Relaxed structures: P3121 BeF2(10-10) on P21/c HfO2(10-1)

3 cells of BeF2(10-10) on 2 of HfO2(10-1), with [0001] along [010]; the film is strained by +1.5% and −3.1% in the plane and +0.5% along its normal. The learned potential PET-MAD placed the film on the substrate, for up to three pairs of terminations. DFT then relaxed up to 6 Å on each side of the interface, with the rest of the substrate held and the rest of the film rigid, and the same atoms of each slab alone.

The interface (45 Be, 90 F, 40 Hf and 80 O atoms), relaxed in r2SCAN+rVV10:
255
Lattice="5.1704 0 0 0 13.4022 0 0 0 53.76" pbc="T T F"
O 4.761 5.865 6.795
O 4.761 12.566 6.795
Hf 4.998 0.942 7.732
O 3.947 2.889 7.703
Hf 4.998 7.643 7.732
O 3.947 9.59 7.703
O 1.231 2.549 7.916
O 1.231 9.25 7.916
Hf 0.091 4.399 8.111
Hf 0.091 11.1 8.111
O 0.968 6.367 8.755
O 0.968 13.069 8.755
O 3.497 0.722 8.962
O 3.497 7.423 8.962
Hf 2.743 2.687 9.402
Hf 2.743 9.388 9.402
O 3.851 4.677 9.606
O 3.851 11.378 9.606
O 1.332 4.205 9.943
O 1.332 10.906 9.943
Hf 2.378 6.146 10.156
Hf 2.378 12.847 10.156
O 1.713 1.393 10.683
O 1.713 8.094 10.683
O 4.292 2.514 10.876
O 4.292 9.215 10.876
Hf 4.954 4.398 11.52
Hf 4.954 11.099 11.52
O 3.93 6.389 11.672
O 3.93 13.091 11.672
O 1.254 5.922 11.941
O 1.254 12.623 11.941
Hf 0.209 1.22 12.048
Hf 0.209 7.921 12.048
O 0.848 3.136 12.712
O 0.848 9.838 12.712
O 3.433 4.235 12.875
O 3.433 10.936 12.875
Hf 2.799 6.173 13.509
Hf 2.799 12.874 13.509
O 3.837 1.446 13.649
O 3.837 8.147 13.649
O 1.334 0.967 13.912
O 1.334 7.668 13.912
Hf 2.371 2.941 14.052
Hf 2.371 9.642 14.052
O 1.737 4.879 14.686
O 1.737 11.58 14.686
O 4.323 5.977 14.849
O 4.323 12.678 14.849
Hf 4.956 1.214 15.484
Hf 4.956 7.915 15.484
O 3.919 3.188 15.624
O 3.919 9.889 15.624
O 1.252 2.709 15.886
O 1.252 9.41 15.886
Hf 0.214 4.683 16.026
Hf 0.214 11.384 16.026
O 0.848 6.621 16.661
O 0.848 13.322 16.661
O 3.433 1.018 16.824
O 3.433 7.72 16.824
Hf 2.799 2.956 17.458
Hf 2.799 9.657 17.458
O 3.837 4.93 17.598
O 3.837 11.631 17.598
O 1.334 4.452 17.861
O 1.334 11.153 17.861
Hf 2.371 6.426 18.001
Hf 2.371 13.127 18.001
O 1.737 1.662 18.635
O 1.737 8.363 18.635
O 4.323 2.761 18.798
O 4.323 9.462 18.798
Hf 4.956 4.698 19.433
Hf 4.956 11.399 19.433
O 3.919 6.673 19.573
O 3.919 13.374 19.573
O 1.252 6.194 19.835
O 1.252 12.895 19.835
Hf 0.214 1.467 19.975
Hf 0.214 8.168 19.975
O 0.848 3.404 20.61
O 0.848 10.105 20.61
O 3.433 4.503 20.773
O 3.433 11.204 20.773
Hf 2.788 6.455 21.419
Hf 2.791 13.106 21.434
O 3.842 1.651 21.547
O 3.836 8.454 21.558
O 1.335 1.218 21.807
O 1.337 7.979 21.842
Hf 2.393 3.202 21.903
Hf 2.359 9.953 21.994
O 1.748 5.117 22.542
O 1.706 11.842 22.627
O 4.296 6.295 22.758
O 4.335 12.917 22.807
Hf 4.984 1.448 23.362
O 3.984 3.375 23.41
Hf 4.951 8.198 23.406
O 3.895 10.119 23.607
O 1.302 2.933 23.755
Hf 0.2 4.965 23.928
O 1.239 9.739 23.975
Hf 0.136 11.681 24.112
O 0.954 6.912 24.445
O 0.921 0.166 24.631
O 3.539 1.328 24.823
O 3.57 7.987 24.899
Hf 2.734 3.305 25.192
O 3.827 5.068 25.294
O 3.709 11.94 25.399
Hf 2.723 9.888 25.474
O 1.389 4.746 25.588
Hf 2.412 6.557 25.806
Hf 2.43 0.093 25.949
O 1.416 11.372 26.241
O 1.846 2.146 26.604
O 1.818 8.384 26.679
F 3.892 9.945 27.18
F 3.738 0.609 27.501
F 3.539 6.087 27.546
F 0.034 3.925 27.596
F 0.857 6.256 27.747
F 0.863 13.22 27.72
Be 1.263 11.66 27.803
Be 1.222 2.862 27.87
Be 1.266 7.81 28.018
Be 4.754 5.317 28.118
Be 4.888 0.634 28.5
F 5.155 8.371 28.605
Be 4.499 9.744 28.578
F 2.4 3.495 28.742
F 0.333 10.9 28.72
F 0.406 1.931 28.833
F 2.543 11.906 28.77
F 2.333 7.673 29.12
F 4.266 5.029 29.596
F 4.298 0.012 29.761
F 3.58 9.734 29.79
Be 3.017 4.16 30.021
Be 2.947 12.691 30.091
Be 2.726 8.546 30.292
F 1.823 0.261 30.583
F 1.845 4.993 30.609
F 1.422 9.175 30.789
F 3.508 3.147 31.126
F 3.492 7.697 31.309
F 3.354 11.867 31.325
F 0.658 2.282 31.737
F 0.653 6.845 31.837
F 0.616 11.264 31.804
Be 1.203 0.849 31.915
Be 1.195 5.402 31.949
Be 1.075 9.841 32.111
Be 4.608 3.112 32.251
Be 4.557 12.054 32.296
F 5.111 0.081 32.421
F 5.163 4.543 32.423
Be 4.616 7.657 32.364
F 5.074 9.079 32.741
F 2.325 0.831 32.999
F 2.325 5.299 32.999
F 2.325 9.766 32.999
F 4.055 2.586 33.642
F 4.055 7.054 33.642
F 4.055 11.521 33.642
Be 2.881 1.707 34.142
Be 2.881 6.175 34.142
Be 2.881 10.642 34.142
F 1.716 2.599 34.642
F 1.716 7.066 34.642
F 1.716 11.534 34.642
F 3.432 0.833 35.289
F 3.432 5.3 35.289
F 3.432 9.768 35.289
F 0.629 0.08 35.782
F 0.629 4.547 35.782
F 0.629 9.014 35.782
Be 1.166 3.121 35.984
Be 1.166 7.589 35.984
Be 1.166 12.056 35.984
Be 4.592 0.887 36.315
Be 4.592 5.354 36.315
Be 4.592 9.822 36.315
F 5.124 2.316 36.512
F 5.124 6.783 36.512
F 5.124 11.25 36.512
F 2.325 3.065 37.014
F 2.325 7.533 37.014
F 2.325 12 37.014
F 4.055 0.353 37.657
F 4.055 4.82 37.657
F 4.055 9.287 37.657
Be 2.881 3.941 38.157
Be 2.881 8.408 38.157
Be 2.881 12.876 38.157
F 1.716 0.365 38.656
F 1.716 4.832 38.656
F 1.716 9.3 38.656
F 3.432 3.067 39.304
F 3.432 7.534 39.304
F 3.432 12.002 39.304
F 0.629 2.313 39.797
F 0.629 6.781 39.797
F 0.629 11.248 39.797
Be 1.166 0.888 39.998
Be 1.166 5.355 39.998
Be 1.166 9.822 39.998
Be 4.592 3.12 40.33
Be 4.592 7.588 40.33
Be 4.592 12.055 40.33
F 5.124 0.082 40.527
F 5.124 4.549 40.527
F 5.124 9.017 40.527
F 2.325 0.831 41.029
F 2.325 5.299 41.029
F 2.325 9.766 41.029
F 4.054 2.58 41.671
F 4.054 7.048 41.671
F 4.054 11.515 41.671
Be 2.898 1.684 42.179
Be 2.898 6.151 42.179
Be 2.898 10.619 42.179
F 1.75 2.565 42.732
F 1.75 7.032 42.732
F 1.75 11.5 42.732
F 3.464 0.774 43.295
F 3.464 5.242 43.295
F 3.464 9.709 43.295
F 0.672 0.074 43.835
F 0.672 4.542 43.835
F 0.672 9.009 43.835
Be 1.153 3.096 44.047
Be 1.153 7.564 44.047
Be 1.153 12.031 44.047
Be 4.612 0.858 44.341
Be 4.612 5.326 44.341
Be 4.612 9.793 44.341
F 5.093 2.302 44.52
F 5.093 6.77 44.52
F 5.093 11.237 44.52
F 2.27 3.088 45.131
F 2.27 7.555 45.131
F 2.27 12.023 45.131
F 4.037 0.311 45.668
F 4.037 4.778 45.668
F 4.037 9.245 45.668
Be 2.678 4.236 46.049
Be 2.678 8.704 46.049
Be 2.678 13.171 46.049
F 1.787 0.375 46.944
F 1.787 4.843 46.944
F 1.787 9.31 46.944

The strained slab of P3121 BeF2(10-10) alone (45 Be and 90 F atoms), relaxed in r2SCAN+rVV10:
135
Lattice="5.1704 0 0 0 13.4022 0 0 0 33.6" pbc="T T F"
F 3.737 4.106 6.843
F 2.928 1.482 7.212
F 3.171 9.809 7.159
F 4.9 12.889 7.233
F 0.316 8.56 7.34
F 1.069 3.858 7.355
Be 4.826 4.506 7.7
F 0.059 6.087 7.699
Be 4.234 0.879 7.821
Be 1.727 2.513 7.762
F 0.38 1.665 7.898
Be 0.816 7.309 7.948
Be 4.331 9.501 7.943
Be 0.624 12.004 8.042
F 0.008 10.748 8.477
F 1.979 12.274 8.627
F 1.965 7.317 8.906
F 2.28 2.752 9.166
F 4.296 4.362 9.245
F 3.884 0.38 9.283
F 4.016 8.749 9.298
Be 3.021 3.834 9.948
Be 2.756 12.924 9.883
Be 2.76 8.183 9.961
F 1.944 4.885 10.422
F 1.622 0.321 10.514
F 1.769 9.262 10.466
F 3.429 12.01 10.973
F 3.34 7.375 11.149
F 3.472 3.062 11.206
F 0.628 6.756 11.533
F 0.608 11.221 11.593
F 0.674 2.317 11.67
Be 1.251 5.341 11.727
Be 1.167 9.788 11.792
Be 1.137 0.882 11.857
Be 4.569 7.519 12.105
Be 4.55 12.04 12.099
Be 4.638 3.133 12.174
F 5.096 8.969 12.246
F 5.074 0.067 12.335
F 0.017 4.56 12.274
F 2.325 0.818 12.84
F 2.325 5.285 12.84
F 2.325 9.752 12.84
F 4.055 2.572 13.483
F 4.055 7.04 13.483
F 4.055 11.507 13.483
Be 2.882 1.693 13.983
Be 2.882 6.161 13.983
Be 2.882 10.628 13.983
F 1.716 2.585 14.483
F 1.716 7.052 14.483
F 1.716 11.52 14.483
F 3.432 0.819 15.13
F 3.432 5.287 15.13
F 3.432 9.754 15.13
F 0.63 0.066 15.623
F 0.63 4.533 15.623
F 0.63 9.001 15.623
Be 1.166 3.107 15.825
Be 1.166 7.575 15.825
Be 1.166 12.042 15.825
Be 4.592 0.873 16.156
Be 4.592 5.34 16.156
Be 4.592 9.808 16.156
F 5.124 2.302 16.353
F 5.124 6.769 16.353
F 5.124 11.237 16.353
F 2.325 3.051 16.855
F 2.325 7.519 16.855
F 2.325 11.986 16.855
F 4.055 0.339 17.497
F 4.055 4.806 17.497
F 4.055 9.274 17.497
Be 2.882 3.927 17.998
Be 2.882 8.394 17.998
Be 2.882 12.862 17.998
F 1.716 0.351 18.497
F 1.716 4.819 18.497
F 1.716 9.286 18.497
F 3.432 3.053 19.144
F 3.432 7.52 19.144
F 3.432 11.988 19.144
F 0.63 2.3 19.638
F 0.63 6.767 19.638
F 0.63 11.234 19.638
Be 1.166 0.874 19.839
Be 1.166 5.341 19.839
Be 1.166 9.809 19.839
Be 4.592 3.107 20.171
Be 4.592 7.574 20.171
Be 4.592 12.042 20.171
F 5.124 0.068 20.368
F 5.124 4.535 20.368
F 5.124 9.003 20.368
F 2.325 0.818 20.869
F 2.325 5.285 20.869
F 2.325 9.752 20.869
F 4.054 2.567 21.512
F 4.054 7.034 21.512
F 4.054 11.502 21.512
Be 2.898 1.67 22.02
Be 2.898 6.138 22.02
Be 2.898 10.605 22.02
F 1.75 2.551 22.573
F 1.75 7.019 22.573
F 1.75 11.486 22.573
F 3.465 0.76 23.136
F 3.465 5.228 23.136
F 3.465 9.695 23.136
F 0.672 0.061 23.676
F 0.672 4.528 23.676
F 0.672 8.995 23.676
Be 1.153 3.082 23.888
Be 1.153 7.55 23.888
Be 1.153 12.017 23.888
Be 4.613 0.845 24.181
Be 4.613 5.312 24.181
Be 4.613 9.779 24.181
F 5.093 2.288 24.361
F 5.093 6.756 24.361
F 5.093 11.223 24.361
F 2.27 3.074 24.972
F 2.27 7.541 24.972
F 2.27 12.009 24.972
F 4.037 0.297 25.509
F 4.037 4.764 25.509
F 4.037 9.232 25.509
Be 2.679 4.222 25.889
Be 2.679 8.69 25.889
Be 2.679 13.157 25.889
F 1.787 0.362 26.784
F 1.787 4.829 26.784
F 1.787 9.296 26.784

The interface (45 Be, 90 F, 40 Hf and 80 O atoms), relaxed in r2SCAN+rVV10:
255
Lattice="5.1704 0 0 0 13.4022 0 0 0 53.76" pbc="T T F"
O 4.761 5.865 7.093
O 4.761 12.566 7.093
Hf 4.998 0.942 8.03
O 3.947 2.889 8
Hf 4.998 7.643 8.03
O 3.947 9.59 8
O 1.231 2.549 8.214
O 1.231 9.25 8.214
Hf 0.091 4.399 8.408
Hf 0.091 11.1 8.408
O 0.968 6.367 9.052
O 0.968 13.069 9.052
O 3.497 0.722 9.26
O 3.497 7.423 9.26
Hf 2.743 2.687 9.699
Hf 2.743 9.388 9.699
O 3.851 4.677 9.903
O 3.851 11.378 9.903
O 1.332 4.205 10.241
O 1.332 10.906 10.241
Hf 2.378 6.146 10.453
Hf 2.378 12.847 10.453
O 1.713 1.393 10.981
O 1.713 8.094 10.981
O 4.292 2.514 11.174
O 4.292 9.215 11.174
Hf 4.954 4.398 11.818
Hf 4.954 11.099 11.818
O 3.93 6.389 11.97
O 3.93 13.091 11.97
O 1.254 5.922 12.239
O 1.254 12.623 12.239
Hf 0.209 1.22 12.345
Hf 0.209 7.921 12.345
O 0.848 3.136 13.009
O 0.848 9.838 13.009
O 3.433 4.235 13.172
O 3.433 10.936 13.172
Hf 2.799 6.173 13.807
Hf 2.799 12.874 13.807
O 3.837 1.446 13.947
O 3.837 8.147 13.947
O 1.334 0.967 14.209
O 1.334 7.668 14.209
Hf 2.371 2.941 14.349
Hf 2.371 9.642 14.349
O 1.737 4.879 14.984
O 1.737 11.58 14.984
O 4.323 5.977 15.147
O 4.323 12.678 15.147
Hf 4.956 1.214 15.781
Hf 4.956 7.915 15.781
O 3.919 3.188 15.921
O 3.919 9.889 15.921
O 1.252 2.709 16.184
O 1.252 9.41 16.184
Hf 0.214 4.683 16.324
Hf 0.214 11.384 16.324
O 0.848 6.621 16.958
O 0.848 13.322 16.958
O 3.433 1.018 17.121
O 3.433 7.72 17.121
Hf 2.799 2.956 17.756
Hf 2.799 9.657 17.756
O 3.837 4.93 17.896
O 3.837 11.631 17.896
O 1.334 4.452 18.158
O 1.334 11.153 18.158
Hf 2.371 6.426 18.299
Hf 2.371 13.127 18.299
O 1.737 1.662 18.933
O 1.737 8.363 18.933
O 4.323 2.761 19.096
O 4.323 9.462 19.096
Hf 4.956 4.698 19.73
Hf 4.956 11.399 19.73
O 3.919 6.673 19.87
O 3.919 13.374 19.87
O 1.252 6.194 20.133
O 1.252 12.895 20.133
Hf 0.214 1.467 20.273
Hf 0.214 8.168 20.273
O 0.848 3.404 20.907
O 0.848 10.105 20.907
O 3.433 4.503 21.07
O 3.433 11.204 21.07
Hf 2.796 6.43 21.716
Hf 2.795 13.142 21.716
O 3.834 1.694 21.846
O 3.833 8.436 21.833
O 1.328 1.227 22.108
O 1.336 7.961 22.125
Hf 2.369 3.216 22.243
Hf 2.373 9.924 22.25
O 1.747 5.144 22.886
O 1.718 11.832 22.899
O 4.347 6.264 23.018
O 4.304 12.929 23.08
Hf 4.968 1.474 23.685
Hf 4.936 8.175 23.656
O 3.955 3.43 23.788
O 3.905 10.127 23.853
O 1.285 2.968 24.096
O 1.255 9.695 24.172
Hf 0.2 4.949 24.284
Hf 0.196 11.656 24.262
O 0.868 6.917 24.819
O 0.887 0.19 24.852
O 3.421 1.277 24.995
O 3.388 7.958 24.989
Hf 2.824 3.306 25.596
O 3.814 5.238 25.664
Hf 2.696 9.87 25.68
O 3.732 11.707 25.869
O 1.409 4.754 25.968
Hf 2.36 6.598 26.085
Hf 2.379 0.083 26.24
O 1.164 11.508 26.191
F 4.559 3.013 26.774
O 1.831 2.002 26.869
O 1.78 8.452 26.913
F 4.445 9.373 26.893
Be 4.897 12.01 26.988
F 4.416 0.109 27.211
Be 0.379 8.543 27.615
Be 0.65 2.667 27.665
F 4.827 7.107 27.98
F 1.883 13.109 28.262
F 1.226 3.972 28.436
F 4.835 11.461 28.435
F 2.722 5.98 28.636
F 5.153 1.956 28.879
F 0.68 9.02 29.042
F 2.676 10.558 29.234
Be 3.939 6.888 29.259
Be 2.206 4.62 29.382
F 2.732 1.667 29.587
F 3.573 3.92 29.58
F 3.175 8.163 29.612
Be 2.213 0.228 29.686
Be 2.056 9.231 29.709
Be 3.923 11.402 29.666
Be 4.03 2.447 29.796
F 3.382 12.748 30.197
F 4.667 6.351 30.549
F 1.038 0.292 30.698
F 1.495 4.872 30.739
F 4.692 10.748 30.822
F 4.583 2.287 31.217
F 1.624 9.273 31.162
Be 0.556 5.754 31.627
Be 0.526 1.334 31.734
Be 0.614 10.242 31.774
F 1.67 2.249 32.249
F 1.517 6.806 32.249
F 1.519 11.384 32.261
F 5.042 0.578 32.892
F 5.042 5.045 32.892
F 5.042 9.513 32.892
F 2.673 4.292 33.385
F 2.673 8.759 33.385
F 2.673 13.227 33.385
Be 2.137 2.866 33.587
Be 2.137 7.333 33.587
Be 2.137 11.801 33.587
Be 3.881 0.632 33.918
Be 3.881 5.099 33.918
Be 3.881 9.566 33.918
F 3.349 2.06 34.115
F 3.349 6.528 34.115
F 3.349 10.995 34.115
F 0.978 2.81 34.617
F 0.978 7.277 34.617
F 0.978 11.745 34.617
F 4.418 0.097 35.259
F 4.418 4.565 35.259
F 4.418 9.032 35.259
Be 0.421 3.686 35.76
Be 0.421 8.153 35.76
Be 0.421 12.62 35.76
F 1.587 0.11 36.259
F 1.587 4.577 36.259
F 1.587 9.045 36.259
F 5.042 2.812 36.907
F 5.042 7.279 36.907
F 5.042 11.746 36.907
F 2.673 2.058 37.4
F 2.673 6.526 37.4
F 2.673 10.993 37.4
Be 2.137 0.632 37.602
Be 2.137 5.1 37.602
Be 2.137 9.567 37.602
Be 3.881 2.865 37.933
Be 3.881 7.333 37.933
Be 3.881 11.8 37.933
F 3.349 4.294 38.13
F 3.349 8.761 38.13
F 3.349 13.229 38.13
F 0.978 0.576 38.632
F 0.978 5.044 38.632
F 0.978 9.511 38.632
F 4.418 2.331 39.274
F 4.418 6.798 39.274
F 4.418 11.266 39.274
Be 0.421 1.452 39.774
Be 0.421 5.919 39.774
Be 0.421 10.387 39.774
F 1.587 2.344 40.274
F 1.587 6.811 40.274
F 1.587 11.278 40.274
F 5.042 0.578 40.921
F 5.042 5.045 40.921
F 5.042 9.513 40.921
F 2.673 4.292 41.414
F 2.673 8.759 41.414
F 2.673 13.227 41.414
Be 2.131 2.864 41.62
Be 2.131 7.332 41.62
Be 2.131 11.799 41.62
Be 3.884 0.633 41.948
Be 3.884 5.1 41.948
Be 3.884 9.567 41.948
F 3.346 2.061 42.153
F 3.346 6.529 42.153
F 3.346 10.996 42.153
F 0.976 2.789 42.653
F 0.976 7.256 42.653
F 0.976 11.724 42.653
F 4.448 0.114 43.288
F 4.448 4.582 43.288
F 4.448 9.049 43.288
Be 0.437 3.681 43.796
Be 0.437 8.148 43.796
Be 0.437 12.615 43.796
F 1.622 0.005 44.337
F 1.622 4.472 44.337
F 1.622 8.939 44.337
F 4.935 2.784 44.895
F 4.935 7.252 44.895
F 4.935 11.719 44.895
F 2.587 1.96 45.524
F 2.587 6.427 45.524
F 2.587 10.894 45.524
Be 3.67 2.947 45.658
Be 3.67 7.415 45.658
Be 3.67 11.882 45.658
Be 1.917 0.549 45.81
Be 1.917 5.017 45.81
Be 1.917 9.484 45.81
F 3.221 4.203 46.28
F 3.221 8.671 46.28
F 3.221 13.138 46.28
F 0.752 0.504 46.645
F 0.752 4.971 46.645
F 0.752 9.438 46.645

The strained slab of P3121 BeF2(10-10) alone (45 Be and 90 F atoms), relaxed in r2SCAN+rVV10:
135
Lattice="5.1704 0 0 0 13.4022 0 0 0 33.6" pbc="T T F"
F 4.416 4.575 7.28
F 4.394 9.068 7.309
F 4.293 0.356 7.565
Be 0.181 3.933 8.099
Be 0.158 8.386 8.096
Be 0.101 12.975 8.193
F 1.555 4.466 8.443
F 1.536 8.904 8.449
F 1.525 13.399 8.458
F 4.973 2.797 9.043
F 4.948 7.212 8.995
F 4.902 11.73 8.992
F 2.595 2.008 9.612
F 2.575 6.477 9.61
F 2.555 10.934 9.604
Be 2.108 0.567 9.772
Be 2.105 5.027 9.769
Be 2.106 9.477 9.763
Be 3.824 2.802 10.086
Be 3.821 7.252 10.069
Be 3.789 11.72 10.08
F 3.336 4.251 10.292
F 3.355 8.71 10.259
F 3.304 13.162 10.328
F 0.931 0.5 10.805
F 0.949 4.946 10.816
F 0.968 9.388 10.829
F 4.387 2.271 11.42
F 4.399 6.728 11.397
F 4.4 11.169 11.383
Be 0.375 1.389 11.942
Be 0.383 5.847 11.939
Be 0.389 10.303 11.935
F 1.539 2.275 12.454
F 1.54 6.741 12.453
F 1.538 11.209 12.451
F 4.976 0.535 13.097
F 4.976 5.003 13.097
F 4.976 9.47 13.097
F 2.607 4.25 13.591
F 2.607 8.717 13.591
F 2.607 13.184 13.591
Be 2.071 2.824 13.792
Be 2.071 7.291 13.792
Be 2.071 11.759 13.792
Be 3.816 0.589 14.124
Be 3.816 5.057 14.124
Be 3.816 9.524 14.124
F 3.284 2.018 14.321
F 3.284 6.486 14.321
F 3.284 10.953 14.321
F 0.912 2.768 14.822
F 0.912 7.235 14.822
F 0.912 11.702 14.822
F 4.352 0.055 15.465
F 4.352 4.522 15.465
F 4.352 8.99 15.465
Be 0.355 3.643 15.965
Be 0.355 8.111 15.965
Be 0.355 12.578 15.965
F 1.521 0.068 16.465
F 1.521 4.535 16.465
F 1.521 9.002 16.465
F 4.976 2.769 17.112
F 4.976 7.237 17.112
F 4.976 11.704 17.112
F 2.607 2.016 17.605
F 2.607 6.483 17.605
F 2.607 10.951 17.605
Be 2.071 0.59 17.807
Be 2.071 5.058 17.807
Be 2.071 9.525 17.807
Be 3.816 2.823 18.138
Be 3.816 7.29 18.138
Be 3.816 11.758 18.138
F 3.284 4.252 18.335
F 3.284 8.719 18.335
F 3.284 13.187 18.335
F 0.912 0.534 18.837
F 0.912 5.001 18.837
F 0.912 9.469 18.837
F 4.352 2.289 19.479
F 4.352 6.756 19.479
F 4.352 11.224 19.479
Be 0.355 1.409 19.98
Be 0.355 5.877 19.98
Be 0.355 10.344 19.98
F 1.521 2.301 20.479
F 1.521 6.769 20.479
F 1.521 11.236 20.479
F 4.976 0.535 21.127
F 4.976 5.003 21.127
F 4.976 9.47 21.127
F 2.607 4.25 21.62
F 2.607 8.717 21.62
F 2.607 13.184 21.62
Be 2.065 2.822 21.825
Be 2.065 7.289 21.825
Be 2.065 11.757 21.825
Be 3.818 0.59 22.154
Be 3.818 5.058 22.154
Be 3.818 9.525 22.154
F 3.28 2.019 22.359
F 3.28 6.486 22.359
F 3.28 10.954 22.359
F 0.91 2.747 22.858
F 0.91 7.214 22.858
F 0.91 11.682 22.858
F 4.382 0.072 23.494
F 4.382 4.539 23.494
F 4.382 9.007 23.494
Be 0.371 3.638 24.001
Be 0.371 8.106 24.001
Be 0.371 12.573 24.001
F 1.556 4.43 24.542
F 1.556 8.897 24.542
F 1.556 13.364 24.542
F 4.869 2.742 25.1
F 4.869 7.21 25.1
F 4.869 11.677 25.1
F 2.521 1.917 25.729
F 2.521 6.385 25.729
F 2.521 10.852 25.729
Be 3.604 2.905 25.863
Be 3.604 7.373 25.863
Be 3.604 11.84 25.863
Be 1.851 0.507 26.015
Be 1.851 4.975 26.015
Be 1.851 9.442 26.015
F 3.155 4.161 26.485
F 3.155 8.629 26.485
F 3.155 13.096 26.485
F 0.686 0.461 26.851
F 0.686 4.929 26.851
F 0.686 9.396 26.851
